Relaxed point defects in Ga14SO20 (P-1)

Each is one defect in a periodic cell, named by the atoms that it adds and removes. Nearby atoms may have rearranged, and its site needn't be the most stable one. Unless it was free, the lattice is the bulk crystal's, which may come from another functional.

O in place of one Ga atom (Ga55O81S4, charge -1), loosely relaxed in r2SCAN:
140
Lattice="6.6568 -8.696 -0.006 1.423 4.2232 -11.3742 8.6849 8.681 0.0132" pbc="T T T"
Ga 8.932 1.33 -11.273
Ga 9.934 9.964 -11.324
Ga 4.458 2.252 -11.17
Ga 12.125 2.253 -11.171
O 7.307 0.046 -11.104
O 8.343 8.731 -11.085
O 6.829 -2.696 -10.895
S 7.232 2.819 -10.866
S 14.997 2.848 -10.892
O 7.799 5.979 -10.901
O 4.565 0.655 -10.222
O 12.252 0.653 -10.183
O 12.736 6.463 -10.068
O 4.671 3.586 -9.886
O 12.425 3.634 -9.926
O 5.15 6.496 -9.934
Ga 8.024 4.545 -9.784
Ga 15.726 4.568 -9.744
Ga 11.257 5.144 -9.679
Ga 11.743 8.222 -9.691
Ga 10.725 -0.428 -9.644
Ga 6.277 0.411 -9.553
Ga 3.605 5.187 -9.597
Ga 7.295 9.085 -9.537
O 10.545 9.743 -9.466
O 9.202 -1.75 -9.397
O 10.206 6.931 -9.449
O 9.418 0.984 -9.343
O 2.053 4.104 -9.19
O 9.705 4.123 -9.186
O 6.41 -1.165 -8.568
O 7.444 7.527 -8.543
O 6.547 1.734 -8.28
O 14.258 1.743 -8.303
Ga 2.144 2.474 -8.305
Ga 9.816 2.47 -8.328
O 6.904 4.692 -8.301
O 14.579 4.703 -8.292
Ga 5.395 3.299 -8.102
Ga 13.089 3.3 -8.143
Ga 13.566 6.441 -8.006
Ga 5.898 6.456 -8.014
Ga 8.13 -1.397 -7.897
Ga 9.154 7.264 -7.92
O 12.371 7.953 -7.861
O 11.362 -0.722 -7.827
O 4.368 5.12 -7.779
O 12.042 5.142 -7.825
O 11.536 2.24 -7.674
O 3.844 2.218 -7.634
O 8.193 -3.003 -6.961
O 9.229 5.699 -6.937
O 7.73 -5.9 -6.786
O 8.742 2.801 -6.803
O 8.438 -0.058 -6.686
Ga 4.009 0.657 -6.679
Ga 11.689 0.685 -6.683
O 9.494 8.649 -6.75
Ga 7.252 1.476 -6.503
Ga 14.919 1.471 -6.511
Ga 6.672 -4.084 -6.414
Ga 7.69 4.591 -6.44
Ga 9.896 -3.302 -6.311
Ga 10.944 5.397 -6.334
O 5.474 -2.553 -6.198
O 6.168 3.278 -6.205
O 13.85 3.267 -6.21
O 6.511 6.131 -6.203
O 5.706 0.394 -6.015
O 13.396 0.386 -6.03
O 3.376 3.815 -5.372
O 11.072 3.837 -5.382
O 10.29 -1.931 -5.195
O 2.929 0.947 -5.167
O 10.598 1.011 -5.219
O 11.323 6.783 -5.191
Ga 5.863 -1.167 -5.063
Ga 6.872 7.517 -5.062
Ga 9.12 -0.373 -4.869
Ga 9.557 2.734 -4.901
Ga 1.851 2.755 -4.853
Ga 10.115 8.306 -4.947
Ga 12.755 3.513 -4.701
Ga 5.077 3.577 -4.7
O 7.321 -4.399 -4.623
O 8.035 1.458 -4.612
O 8.322 4.251 -4.647
O 9.039 10.114 -4.587
O 7.547 -1.445 -4.403
O 8.587 7.215 -4.436
O 5.254 2.006 -3.745
O 12.897 1.953 -3.738
O 4.407 -3.768 -3.558
O 4.745 -0.901 -3.581
O 12.474 -0.928 -3.571
O 5.401 4.962 -3.534
Ga 8.642 5.627 -3.479
Ga 7.669 -3.004 -3.432
Ga 3.225 -2.232 -3.379
Ga 10.842 -2.158 -3.316
Ga 3.707 0.93 -3.257
Ga 11.297 0.884 -3.224
O 2.2 -0.481 -3.091
O 9.946 -0.448 -3.14
Ga 14.602 1.693 -3.076
Ga 6.995 1.808 -3.116
O 2.541 2.479 -3.072
O 10.219 2.509 -3.088
O 9.354 -3.31 -2.783
O 10.359 5.398 -2.839
O 14.736 0.082 -2.161
O 6.917 0.256 -2.122
O 6.549 -2.745 -1.956
O 6.24 -5.581 -1.934
O 7.271 3.18 -1.933
Ga 10.55 3.843 -1.869
O 7.605 5.927 -1.949
Ga 9.505 -4.876 -1.822
Ga 13.167 -0.967 -1.756
Ga 5.061 -4.04 -1.74
Ga 5.48 -0.974 -1.739
Ga 6.04 4.664 -1.729
Ga 1.068 -0.4 -1.623
O 4.342 0.598 -1.454
O 12.083 0.634 -1.451
O 3.937 -2.296 -1.449
O 11.651 -2.295 -1.414
O 4.554 3.533 -1.163
O 12.237 3.55 -1.176
O 8.094 -0.184 -1.037
S 9.178 1.018 -0.704
S 1.795 1.321 -0.475
O 9.976 6.861 -0.467
O 8.461 -4.57 -0.263
O 9.494 4.038 -0.304
Ga 4.643 1.946 -0.201
Ga 12.395 1.966 -0.225
Ga 6.864 -5.805 -0.077
O 8.96 -1.82 -0.117
Ga 7.858 2.839 -0.087

O in place of one Ga atom (Ga55O81S4, charge -3), loosely relaxed in r2SCAN:
140
Lattice="6.6568 -8.696 -0.006 1.423 4.2232 -11.3742 8.6849 8.681 0.0132" pbc="T T T"
Ga 8.244 -1.533 -11.275
Ga 8.967 1.349 -11.289
Ga 4.39 2.175 -11.157
Ga 12.138 2.331 -11.198
Ga 9.848 9.979 -11.219
O 7.232 0.091 -11.11
O 8.216 8.694 -11.059
O 6.773 -2.707 -10.882
S 7.366 2.859 -10.93
S 14.923 2.854 -10.893
O 4.227 5.585 -10.886
O 7.796 5.936 -10.937
O 4.52 0.547 -10.241
O 12.117 0.879 -10.126
O 4.879 3.353 -9.945
O 12.384 3.66 -9.91
O 12.796 6.481 -9.928
Ga 8.05 4.574 -9.753
O 5.667 7.146 -9.812
Ga 15.776 4.555 -9.745
Ga 10.711 -0.432 -9.609
Ga 11.276 5.191 -9.584
Ga 11.704 8.23 -9.62
O 9.075 -1.471 -9.491
Ga 6.226 0.432 -9.527
Ga 7.03 8.798 -9.536
O 9.504 1.145 -9.429
O 10.202 6.944 -9.381
O 10.519 9.738 -9.412
O 2.06 4.087 -9.264
O 9.735 4.134 -9.176
O 6.37 -1.148 -8.537
Ga 2.183 2.555 -8.356
O 14.16 1.618 -8.325
O 6.559 1.746 -8.282
Ga 9.829 2.512 -8.274
O 6.963 4.7 -8.282
O 14.568 4.665 -8.305
O 7.499 7.543 -8.258
Ga 13.109 3.228 -8.164
Ga 5.333 3.372 -8.181
Ga 5.857 6.448 -7.98
Ga 13.556 6.431 -8.01
Ga 8.111 -1.392 -7.941
O 12.039 5.122 -7.763
Ga 9.218 7.259 -7.825
O 12.327 7.938 -7.793
O 11.259 -0.707 -7.713
O 4.517 5.11 -7.711
O 3.837 2.222 -7.607
O 11.523 2.275 -7.575
O 8.194 -2.981 -6.974
O 9.254 5.664 -6.882
O 7.718 -5.921 -6.808
O 8.759 2.788 -6.752
O 8.419 -0.037 -6.723
Ga 3.993 0.664 -6.669
O 9.537 8.652 -6.675
Ga 11.696 0.695 -6.641
Ga 14.916 1.432 -6.571
Ga 6.673 -4.11 -6.471
Ga 7.212 1.494 -6.51
Ga 9.938 -3.295 -6.424
Ga 7.677 4.589 -6.423
Ga 10.954 5.356 -6.272
O 5.468 -2.583 -6.201
O 13.848 3.239 -6.221
O 6.193 3.253 -6.203
O 6.501 6.104 -6.123
O 5.696 0.372 -6.017
O 13.387 0.412 -5.947
O 3.353 3.848 -5.404
O 11.067 3.801 -5.308
O 10.243 -1.941 -5.183
Ga 5.843 -1.19 -5.072
O 2.93 0.926 -5.149
O 10.592 0.948 -5.139
O 11.297 6.75 -5.133
Ga 9.082 -0.399 -4.965
Ga 6.877 7.513 -5.047
Ga 1.848 2.742 -4.92
Ga 9.52 2.719 -4.851
Ga 10.111 8.303 -4.882
Ga 5.054 3.555 -4.757
O 7.269 -4.447 -4.665
Ga 12.788 3.51 -4.705
O 8.013 1.416 -4.588
O 8.314 4.237 -4.619
O 9.044 10.101 -4.566
O 7.546 -1.486 -4.438
O 8.575 7.203 -4.385
O 5.227 1.985 -3.801
O 12.917 1.965 -3.709
O 4.727 -0.942 -3.599
O 12.397 -0.922 -3.581
O 4.41 -3.793 -3.539
Ga 7.611 -3.078 -3.492
O 5.387 4.907 -3.546
Ga 10.855 -2.27 -3.379
Ga 8.628 5.603 -3.44
Ga 3.213 -2.268 -3.337
Ga 3.686 0.934 -3.258
Ga 11.358 0.903 -3.24
O 2.553 2.51 -3.164
O 9.859 -0.489 -3.088
Ga 6.902 1.713 -3.094
Ga 14.633 1.707 -3.055
O 10.186 2.451 -3.056
O 2.188 -0.506 -3.047
O 9.313 -3.326 -2.836
O 10.342 5.342 -2.805
O 7.032 0.085 -2.215
O 14.724 0.072 -2.155
O 6.535 -2.768 -2.001
O 7.525 5.897 -1.96
O 6.238 -5.594 -1.883
O 7.219 3.116 -1.943
Ga 9.445 -4.904 -1.848
Ga 5.458 -0.965 -1.76
Ga 13.155 -1 -1.758
Ga 10.478 3.788 -1.799
Ga 5.042 -4.067 -1.702
Ga 5.98 4.605 -1.712
Ga 1.051 -0.415 -1.564
Ga 8.703 -0.36 -1.643
O 11.598 -2.307 -1.46
O 4.426 0.643 -1.53
O 12.054 0.592 -1.452
O 3.926 -2.324 -1.433
O 4.488 3.501 -1.182
O 12.191 3.499 -1.175
S 1.726 1.473 -0.621
O 8.977 -1.741 -0.495
S 9.444 1.353 -0.475
O 9.918 6.831 -0.456
O 8.457 -4.493 -0.293
O 9.397 4.131 -0.273
Ga 12.321 1.936 -0.176
Ga 4.533 1.939 -0.084
Ga 7.79 2.868 -0.087

O in place of one Ga atom (Ga55O81S4, charge -5), loosely relaxed in r2SCAN:
140
Lattice="6.6568 -8.696 -0.006 1.423 4.2232 -11.3742 8.6849 8.681 0.0132" pbc="T T T"
Ga 8.906 1.328 -11.343
Ga 9.325 7.092 -11.275
Ga 9.935 10.042 -11.256
Ga 12.093 2.295 -11.217
O 7.301 0.046 -11.053
Ga 4.481 2.206 -11.111
O 7.829 5.915 -10.971
O 8.341 8.766 -11.034
O 6.786 -2.662 -10.858
S 7.25 2.83 -10.936
S 15.001 2.914 -10.764
O 12.195 0.698 -10.278
O 4.597 0.628 -10.139
O 5.165 6.473 -10.026
O 4.676 3.586 -9.895
O 12.356 3.578 -9.872
O 12.837 6.502 -9.88
Ga 8.058 4.52 -9.832
Ga 10.714 -0.433 -9.723
Ga 15.734 4.631 -9.68
Ga 3.606 5.203 -9.589
Ga 11.274 5.185 -9.572
Ga 11.716 8.249 -9.586
Ga 7.225 9.155 -9.554
O 9.498 1.082 -9.48
Ga 6.3 0.32 -9.434
O 10.187 6.957 -9.355
O 10.548 9.786 -9.379
O 9.241 -1.713 -9.31
O 9.738 4.033 -9.322
O 2.064 4.139 -9.151
O 7.473 7.497 -8.829
O 6.526 -1.229 -8.45
O 6.926 4.635 -8.401
O 6.472 1.759 -8.281
Ga 9.814 2.473 -8.312
O 14.178 1.683 -8.211
Ga 2.11 2.525 -8.238
O 14.576 4.674 -8.233
Ga 5.369 3.338 -8.102
Ga 13.059 3.267 -8.085
Ga 5.963 6.45 -8.146
O 11.581 -0.637 -8.044
Ga 13.616 6.455 -7.97
O 4.433 5.141 -7.829
O 12.085 5.105 -7.769
Ga 8.92 7.177 -7.761
O 12.382 7.971 -7.774
Ga 8.342 -1.436 -7.624
O 11.5 2.193 -7.631
O 3.812 2.263 -7.575
O 9.403 5.517 -7.157
O 8.233 -3.149 -6.866
O 8.729 2.795 -6.849
O 7.683 -5.979 -6.729
O 8.126 0.135 -6.676
Ga 11.604 0.581 -6.669
O 9.372 8.569 -6.656
Ga 3.921 0.698 -6.61
O 7.122 6.373 -6.617
Ga 7.806 4.564 -6.548
Ga 6.687 -4.123 -6.394
Ga 14.783 1.365 -6.395
Ga 7.084 1.627 -6.429
Ga 10.974 5.366 -6.276
Ga 10.134 -3.174 -6.159
O 9.904 -1.357 -6.217
O 13.834 3.218 -6.175
O 6.193 3.369 -6.222
O 5.443 -2.576 -6.144
O 13.257 0.254 -5.94
O 5.587 0.456 -5.901
O 11.134 3.793 -5.375
O 3.387 3.856 -5.262
O 10.541 1.048 -5.205
O 5.092 5.81 -5.216
Ga 5.825 -1.152 -5.052
O 2.826 0.925 -5.12
O 11.192 6.76 -5.122
Ga 9 -0.271 -4.972
Ga 6.486 7.193 -5.025
Ga 9.58 2.732 -4.853
Ga 1.865 2.755 -4.849
O 8.564 4.317 -4.82
Ga 9.889 8.215 -4.822
Ga 12.783 3.52 -4.656
O 7.194 -4.508 -4.58
O 7.943 1.584 -4.553
Ga 5.213 3.988 -4.631
O 8.965 10.047 -4.531
O 7.519 -1.496 -4.423
O 8.345 7.123 -4.341
O 12.887 2.004 -3.66
O 5.189 2.191 -3.72
O 4.667 -0.906 -3.589
O 4.343 -3.743 -3.518
Ga 7.65 -3.095 -3.472
O 12.46 -0.72 -3.493
O 6.405 4.721 -3.391
Ga 8.358 5.496 -3.418
Ga 3.705 0.994 -3.309
Ga 11.761 6.414 -3.295
O 9.735 -0.31 -3.211
Ga 11.34 0.819 -3.241
O 10.236 2.477 -3.052
O 2.105 -0.524 -3.039
Ga 14.562 1.644 -3.014
Ga 6.879 1.864 -3.027
O 2.441 2.426 -3.026
O 9.294 -3.356 -2.831
O 10.216 5.342 -2.785
O 6.992 0.14 -2.203
O 6.514 -2.769 -1.978
O 14.685 0.102 -2.021
O 6.188 -5.58 -1.897
Ga 9.499 -4.852 -1.876
Ga 5.468 -0.964 -1.806
Ga 10.462 3.803 -1.79
Ga 4.999 -4.054 -1.719
Ga 13.087 -1.019 -1.739
Ga 8.71 -0.357 -1.724
O 7.345 3.073 -1.722
O 7.733 6.037 -1.708
Ga 1.008 -0.434 -1.554
Ga 6.114 4.689 -1.55
O 4.364 0.619 -1.51
O 3.905 -2.306 -1.423
O 12.029 0.602 -1.374
O 11.756 -2.359 -1.271
O 4.552 3.539 -1.202
O 12.186 3.546 -1.117
O 8.918 -1.747 -0.515
S 1.752 1.323 -0.448
S 9.481 1.301 -0.449
O 10.015 6.901 -0.356
O 8.451 -4.555 -0.27
Ga 4.679 1.953 -0.255
Ga 12.306 1.949 -0.16
O 9.513 4.148 -0.168
Ga 6.828 -5.809 -0.064

O in place of one Ga atom (Ga55O81S4, charge +2, atomic moments summing to 0.8 μB), loosely relaxed in r2SCAN:
140
Lattice="6.6568 -8.696 -0.006 1.423 4.2232 -11.3742 8.6849 8.681 0.0132" pbc="T T T"
S 3.928 5.057 -11.354
Ga 6.244 6.663 -11.363
Ga 8.932 1.282 -11.326
Ga 4.411 2.051 -11.307
Ga 8.175 -1.451 -11.248
Ga 12.078 2.237 -11.177
Ga 9.857 10.031 -11.231
O 7.253 0.206 -11.104
S 7.36 3.096 -11.054
O 8.256 8.742 -11.094
O 7.886 6.014 -10.968
O 6.829 -2.705 -10.923
S 14.901 2.877 -10.876
O 4.334 3.936 -10.484
O 6.118 2.392 -10.4
O 4.444 0.613 -10.176
O 12.174 0.643 -10.22
O 5.099 6.607 -9.952
O 12.318 3.576 -9.91
O 12.797 6.49 -9.938
Ga 15.729 4.572 -9.728
Ga 8.066 4.756 -9.651
Ga 10.645 -0.46 -9.6
Ga 11.282 5.182 -9.628
Ga 11.653 8.247 -9.592
O 9.02 -1.527 -9.523
Ga 6.192 0.536 -9.487
O 9.502 1.146 -9.492
Ga 7.225 9.107 -9.52
O 10.161 6.96 -9.416
O 10.457 9.76 -9.409
O 2.032 4.122 -9.278
O 9.707 4.126 -9.231
O 6.349 -1.084 -8.556
O 7.358 7.477 -8.603
Ga 2.114 2.581 -8.363
O 14.198 1.743 -8.303
Ga 9.797 2.521 -8.287
O 6.877 4.66 -8.282
O 14.535 4.719 -8.304
O 6.521 1.783 -8.129
Ga 13.046 3.306 -8.131
Ga 5.766 6.425 -7.971
Ga 13.538 6.471 -8.026
Ga 8.067 -1.409 -7.938
Ga 9.071 7.286 -7.913
O 11.257 -0.732 -7.787
Ga 5.399 3.363 -7.834
O 12.012 5.128 -7.797
O 12.296 7.955 -7.789
O 3.848 2.257 -7.731
O 4.475 5.034 -7.658
O 11.497 2.237 -7.629
O 8.178 -2.98 -6.95
O 9.2 5.695 -6.961
O 7.714 -5.897 -6.797
O 8.412 -0.057 -6.716
Ga 3.995 0.708 -6.729
Ga 11.661 0.68 -6.666
O 8.745 2.812 -6.747
O 9.408 8.647 -6.743
Ga 6.648 -4.087 -6.482
Ga 14.883 1.495 -6.523
Ga 9.893 -3.341 -6.357
Ga 7.251 1.479 -6.423
Ga 7.683 4.627 -6.36
Ga 10.907 5.4 -6.322
O 5.451 -2.539 -6.206
O 13.835 3.268 -6.239
O 6.539 6.176 -6.191
O 13.363 0.408 -6.019
O 6.198 3.29 -6.045
O 5.647 0.465 -5.938
O 3.347 3.797 -5.32
O 11.065 3.851 -5.347
O 10.246 -1.95 -5.18
O 2.877 0.96 -5.222
O 10.582 0.953 -5.155
O 11.268 6.789 -5.153
Ga 5.836 -1.143 -5.107
Ga 9.099 -0.403 -4.966
Ga 6.873 7.555 -5.044
Ga 10.063 8.31 -4.984
Ga 1.797 2.739 -4.905
Ga 9.545 2.747 -4.866
O 7.243 -4.454 -4.665
Ga 12.772 3.538 -4.734
O 8.006 1.431 -4.56
Ga 5.036 3.559 -4.616
O 8.349 4.274 -4.605
O 9.021 10.096 -4.585
O 7.507 -1.431 -4.378
O 8.571 7.26 -4.352
O 12.946 2.009 -3.724
O 4.45 -3.752 -3.579
Ga 7.679 -3.076 -3.568
O 12.418 -0.866 -3.569
O 4.712 -0.815 -3.565
O 5.158 1.998 -3.573
O 5.451 4.991 -3.562
Ga 3.2 -2.278 -3.397
Ga 10.888 -2.213 -3.372
Ga 3.592 0.941 -3.404
Ga 8.651 5.642 -3.442
Ga 11.378 0.938 -3.262
O 9.854 -0.476 -3.095
Ga 6.939 1.741 -3.06
Ga 14.645 1.732 -3.051
O 10.215 2.482 -3.081
O 2.226 -0.431 -3.036
O 2.416 2.425 -3.035
O 9.349 -3.317 -2.863
O 10.364 5.391 -2.791
O 6.988 0.123 -2.101
O 6.607 -2.835 -2.018
Ga 5.627 -1.201 -1.96
O 14.761 0.169 -2.043
O 7.576 5.991 -1.951
Ga 9.466 -4.87 -1.894
O 7.243 3.168 -1.939
O 6.281 -5.613 -1.823
Ga 5.054 -4.126 -1.772
Ga 10.496 3.802 -1.825
Ga 6.077 4.741 -1.753
Ga 13.137 -0.925 -1.72
Ga 1.035 -0.454 -1.648
Ga 8.73 -0.358 -1.642
O 3.983 -2.282 -1.53
O 12.089 0.668 -1.475
O 11.587 -2.24 -1.449
O 4.548 3.685 -1.255
O 12.209 3.57 -1.148
O 3.708 1.086 -0.961
O 8.904 -1.796 -0.508
S 9.483 1.346 -0.505
O 9.929 6.862 -0.479
O 8.425 -4.679 -0.337
O 9.435 4.183 -0.291
Ga 12.337 1.976 -0.177
Ga 7.913 2.937 -0.11

O in place of one Ga atom (Ga55O81S4, charge -2, atomic moments summing to 0.8 μB), loosely relaxed in r2SCAN:
140
Lattice="6.6568 -8.696 -0.006 1.423 4.2232 -11.3742 8.6849 8.681 0.0132" pbc="T T T"
Ga 8.924 1.344 -11.334
Ga 9.939 9.981 -11.318
Ga 4.488 2.257 -11.189
Ga 12.045 2.257 -11.209
O 7.313 0.035 -11.103
O 8.342 8.753 -11.091
O 6.842 -2.702 -10.885
S 7.206 2.807 -10.881
S 14.995 2.857 -10.88
O 7.785 6.05 -10.841
O 4.571 0.668 -10.216
O 12.236 0.676 -10.206
O 12.796 6.498 -10.007
O 4.674 3.594 -9.898
O 12.371 3.587 -9.921
Ga 8.126 4.52 -9.864
O 5.142 6.514 -9.946
Ga 10.722 -0.415 -9.656
Ga 15.728 4.57 -9.722
Ga 11.294 5.188 -9.659
Ga 11.756 8.248 -9.656
Ga 6.287 0.413 -9.556
Ga 3.609 5.193 -9.6
Ga 7.282 9.119 -9.555
O 10.552 9.763 -9.459
O 9.203 -1.72 -9.398
O 9.498 1.083 -9.432
O 10.217 6.98 -9.421
O 2.064 4.1 -9.205
O 9.749 4.163 -9.065
O 6.422 -1.157 -8.557
O 7.43 7.576 -8.538
O 6.938 4.697 -8.353
O 6.564 1.731 -8.279
O 14.254 1.755 -8.301
Ga 2.164 2.485 -8.291
Ga 9.835 2.49 -8.287
O 14.572 4.702 -8.281
Ga 5.43 3.312 -8.13
Ga 13.081 3.299 -8.136
Ga 5.912 6.459 -8.048
Ga 13.577 6.458 -7.979
Ga 8.133 -1.401 -7.879
Ga 9.136 7.286 -7.919
O 11.364 -0.711 -7.845
O 4.38 5.129 -7.793
O 12.057 5.144 -7.804
O 12.382 7.974 -7.832
O 3.87 2.228 -7.635
O 11.547 2.234 -7.636
O 8.21 -3.035 -7.001
O 9.212 5.734 -6.92
O 7.732 -5.902 -6.786
O 8.741 2.81 -6.793
O 8.487 -0.03 -6.721
Ga 4.036 0.677 -6.659
Ga 11.676 0.668 -6.665
O 9.48 8.662 -6.744
Ga 7.265 1.482 -6.496
Ga 14.912 1.479 -6.507
Ga 7.691 4.598 -6.476
Ga 6.662 -4.061 -6.386
Ga 9.911 -3.289 -6.312
Ga 10.919 5.383 -6.334
O 5.481 -2.529 -6.18
O 6.174 3.294 -6.226
O 13.844 3.268 -6.202
O 6.513 6.141 -6.228
O 5.733 0.397 -6
O 13.388 0.39 -6.017
O 3.381 3.823 -5.379
O 11.046 3.826 -5.37
O 10.346 -1.908 -5.221
O 2.918 0.948 -5.175
O 10.6 1.014 -5.193
O 11.273 6.766 -5.189
Ga 6.858 7.512 -5.063
Ga 5.891 -1.14 -5
Ga 9.114 -0.365 -4.86
Ga 9.522 2.736 -4.858
Ga 1.853 2.753 -4.856
Ga 10.104 8.306 -4.948
Ga 12.735 3.491 -4.704
Ga 5.09 3.582 -4.711
O 8.317 4.271 -4.663
O 7.307 -4.429 -4.614
O 7.624 -1.596 -4.611
O 8.033 1.467 -4.624
O 9.026 10.108 -4.585
O 8.568 7.229 -4.418
O 5.219 2.023 -3.762
O 12.879 1.942 -3.72
O 4.376 -3.795 -3.563
O 4.649 -0.933 -3.63
O 12.476 -0.923 -3.556
O 5.43 4.97 -3.55
Ga 8.635 5.631 -3.483
Ga 7.686 -3.009 -3.441
Ga 3.211 -2.239 -3.386
Ga 10.847 -2.162 -3.324
Ga 3.711 0.918 -3.261
Ga 11.281 0.875 -3.209
O 2.173 -0.471 -3.088
O 9.939 -0.468 -3.133
Ga 6.932 1.639 -3.075
Ga 14.593 1.677 -3.076
O 2.518 2.457 -3.069
O 10.199 2.495 -3.042
O 9.386 -3.366 -2.867
O 10.348 5.397 -2.834
O 6.926 -0.06 -2.593
O 14.712 0.076 -2.135
O 6.549 -2.806 -1.984
O 6.215 -5.608 -1.923
O 7.221 3.081 -1.919
Ga 10.55 3.852 -1.857
O 7.608 5.897 -1.94
Ga 9.499 -4.888 -1.838
Ga 5.052 -4.047 -1.758
Ga 5.564 -0.938 -1.789
Ga 13.14 -0.971 -1.733
Ga 6.047 4.635 -1.749
Ga 1.055 -0.401 -1.617
O 3.948 -2.298 -1.468
O 4.401 0.623 -1.462
O 11.654 -2.3 -1.416
O 12.038 0.639 -1.412
O 4.543 3.55 -1.162
O 12.231 3.554 -1.159
O 8.955 -1.914 -0.519
S 9.178 0.993 -0.532
S 1.802 1.314 -0.475
O 9.987 6.861 -0.465
O 8.455 -4.581 -0.282
O 7.974 0.009 -0.264
O 9.488 4.049 -0.297
Ga 4.656 1.963 -0.202
Ga 12.405 1.98 -0.198
Ga 6.87 -5.808 -0.079
Ga 7.852 2.874 -0.082

O in place of one Ga atom (Ga55O81S4, charge -4, atomic moments summing to 0.9 μB), loosely relaxed in r2SCAN:
140
Lattice="6.6568 -8.696 -0.006 1.423 4.2232 -11.3742 8.6849 8.681 0.0132" pbc="T T T"
Ga 8.9 1.332 -11.332
Ga 9.929 10.035 -11.281
Ga 12.085 2.284 -11.209
O 7.304 0.045 -11.056
Ga 4.476 2.22 -11.115
O 8.324 8.758 -11.059
O 7.821 5.94 -10.977
O 6.803 -2.663 -10.856
S 7.257 2.845 -10.917
S 15.011 2.905 -10.79
O 12.199 0.688 -10.273
O 4.595 0.638 -10.147
O 5.166 6.47 -9.992
O 4.673 3.59 -9.881
O 12.355 3.585 -9.887
O 12.838 6.508 -9.894
Ga 8.054 4.551 -9.821
Ga 10.709 -0.42 -9.702
Ga 15.743 4.619 -9.688
Ga 3.61 5.203 -9.552
Ga 11.276 5.187 -9.598
Ga 11.725 8.254 -9.601
Ga 7.229 9.138 -9.556
Ga 6.3 0.327 -9.451
O 9.5 1.098 -9.472
O 10.206 6.962 -9.374
O 10.544 9.782 -9.4
O 9.251 -1.721 -9.294
O 9.731 4.07 -9.286
O 2.067 4.133 -9.135
O 7.482 7.502 -8.768
O 6.515 -1.22 -8.455
O 6.925 4.645 -8.381
O 6.498 1.751 -8.283
Ga 9.808 2.491 -8.303
O 14.177 1.694 -8.236
Ga 2.117 2.506 -8.241
O 14.573 4.675 -8.249
Ga 5.38 3.328 -8.1
Ga 13.054 3.275 -8.096
Ga 5.954 6.461 -8.123
O 11.559 -0.627 -8.02
Ga 13.606 6.453 -7.981
O 4.429 5.132 -7.767
O 12.072 5.112 -7.783
Ga 9.027 7.215 -7.839
O 12.379 7.968 -7.784
Ga 8.299 -1.448 -7.667
O 3.822 2.246 -7.583
O 11.498 2.213 -7.627
O 9.353 5.577 -7.084
O 8.228 -3.129 -6.858
O 8.726 2.819 -6.825
O 7.676 -5.975 -6.742
O 8.249 0.115 -6.71
Ga 11.621 0.606 -6.664
O 9.392 8.586 -6.682
Ga 3.946 0.686 -6.615
Ga 7.131 1.586 -6.453
Ga 7.772 4.577 -6.506
O 6.977 6.317 -6.533
Ga 6.671 -4.126 -6.401
Ga 14.795 1.377 -6.428
Ga 10.974 5.381 -6.29
O 5.441 -2.578 -6.155
O 13.825 3.227 -6.188
O 6.175 3.333 -6.219
Ga 10.07 -3.224 -6.133
O 10.018 -1.413 -6.087
O 13.281 0.279 -5.945
O 5.631 0.425 -5.942
O 11.11 3.821 -5.361
O 3.352 3.805 -5.29
O 10.556 1.061 -5.198
Ga 5.834 -1.166 -5.05
O 2.838 0.916 -5.13
O 11.219 6.768 -5.131
O 5.026 5.819 -4.977
Ga 6.534 7.259 -4.996
Ga 9.043 -0.291 -4.948
Ga 9.573 2.737 -4.851
Ga 9.933 8.233 -4.858
Ga 1.824 2.728 -4.838
Ga 12.774 3.529 -4.668
Ga 5.136 3.803 -4.664
O 8.478 4.289 -4.743
O 7.193 -4.503 -4.591
O 7.951 1.541 -4.573
O 8.972 10.05 -4.543
O 7.532 -1.497 -4.43
O 8.391 7.152 -4.36
O 12.887 2.02 -3.663
O 5.179 2.101 -3.743
O 4.685 -0.908 -3.584
O 4.365 -3.741 -3.525
Ga 7.642 -3.095 -3.47
O 12.487 -0.682 -3.484
O 6.19 4.741 -3.464
Ga 8.491 5.558 -3.423
Ga 3.122 -2.252 -3.322
Ga 3.675 0.954 -3.285
O 9.759 -0.304 -3.189
Ga 11.343 0.843 -3.235
Ga 6.88 1.807 -3.053
O 10.228 2.489 -3.052
O 2.126 -0.512 -3.044
Ga 14.56 1.642 -3.024
O 2.443 2.418 -3.028
O 9.284 -3.368 -2.835
O 10.276 5.358 -2.784
O 7 0.123 -2.195
O 6.518 -2.766 -1.97
O 14.698 0.098 -2.027
O 6.198 -5.584 -1.907
Ga 9.479 -4.857 -1.87
Ga 5.47 -0.968 -1.783
O 7.296 3.118 -1.823
Ga 10.485 3.803 -1.795
O 7.693 5.983 -1.778
Ga 5.01 -4.053 -1.723
Ga 13.079 -0.997 -1.726
Ga 8.719 -0.375 -1.718
Ga 1.028 -0.408 -1.555
Ga 6.054 4.713 -1.579
O 4.366 0.612 -1.495
O 3.914 -2.298 -1.42
O 12.027 0.621 -1.368
O 11.742 -2.337 -1.274
O 4.531 3.531 -1.203
O 12.199 3.553 -1.116
O 8.916 -1.751 -0.504
S 9.457 1.315 -0.467
S 1.77 1.328 -0.427
O 10.007 6.897 -0.38
O 8.446 -4.553 -0.257
Ga 4.656 1.953 -0.24
Ga 12.327 1.961 -0.156
O 9.498 4.148 -0.202
Ga 6.835 -5.809 -0.082
Ga 7.878 2.879 0.006
